Relaxed structures: F-43m CdSe(110) on P63mc BeO(11-20)

3 cells of CdSe(110) on 4 of BeO(11-20), with [1-10] along [0001]; the film is strained by +1.6% and +1.1% in the plane and −1.3% along its normal. The learned potential PET-MAD placed the film on the substrate, for up to three pairs of terminations. DFT then relaxed up to 6 Å on each side of the interface, with the rest of the substrate held and the rest of the film rigid, and the same atoms of each slab alone.

The strained slab of F-43m CdSe(110) alone (33 Cd and 33 Se atoms), relaxed in r2SCAN+rVV10:
66
Lattice="4.3662 0 0 0 18.6278 0 0 0 35.84" pbc="T T F"
Se 2.367 1.337 7.109
Se 2.367 7.547 7.107
Se 2.367 13.757 7.105
Cd 0.184 2.536 7.822
Cd 0.183 8.747 7.82
Cd 0.183 14.957 7.819
Cd 2.367 6.098 9.291
Cd 2.367 12.306 9.289
Cd 2.367 18.515 9.292
Se 0.182 4.574 9.441
Se 0.182 10.784 9.44
Se 0.182 16.992 9.44
Se 2.362 1.45 11.493
Se 2.362 7.66 11.494
Se 2.362 13.868 11.492
Cd 0.18 2.976 11.576
Cd 0.18 9.186 11.576
Cd 0.18 15.394 11.576
Se 0.176 4.596 13.654
Cd 2.359 6.121 13.655
Se 0.176 10.806 13.654
Cd 2.359 12.33 13.655
Se 0.176 17.015 13.654
Cd 2.359 18.54 13.655
Se 2.359 1.492 15.787
Cd 0.176 3.017 15.787
Se 2.359 7.701 15.787
Cd 0.176 9.226 15.787
Se 2.359 13.91 15.787
Cd 0.176 15.435 15.787
Se 0.176 4.596 17.919
Cd 2.359 6.121 17.92
Se 0.176 10.806 17.919
Cd 2.359 12.33 17.92
Se 0.176 17.015 17.919
Cd 2.359 18.54 17.92
Se 2.359 1.492 20.052
Cd 0.176 3.017 20.052
Se 2.359 7.701 20.052
Cd 0.176 9.226 20.052
Se 2.359 13.91 20.052
Cd 0.176 15.435 20.052
Se 0.176 4.596 22.184
Cd 2.359 6.121 22.185
Se 0.176 10.806 22.184
Cd 2.359 12.33 22.185
Se 0.176 17.015 22.184
Cd 2.359 18.54 22.185
Se 2.362 1.451 24.345
Cd 0.18 2.978 24.264
Se 2.362 7.66 24.345
Cd 0.18 9.188 24.264
Se 2.362 13.869 24.345
Cd 0.18 15.397 24.264
Se 0.182 4.576 26.401
Se 0.182 10.785 26.401
Se 0.182 16.994 26.401
Cd 2.367 6.1 26.549
Cd 2.367 12.309 26.549
Cd 2.367 18.518 26.549
Cd 0.183 2.538 28.021
Cd 0.183 8.747 28.021
Cd 0.183 14.956 28.021
Se 2.367 1.335 28.735
Se 2.367 7.544 28.735
Se 2.367 13.754 28.735
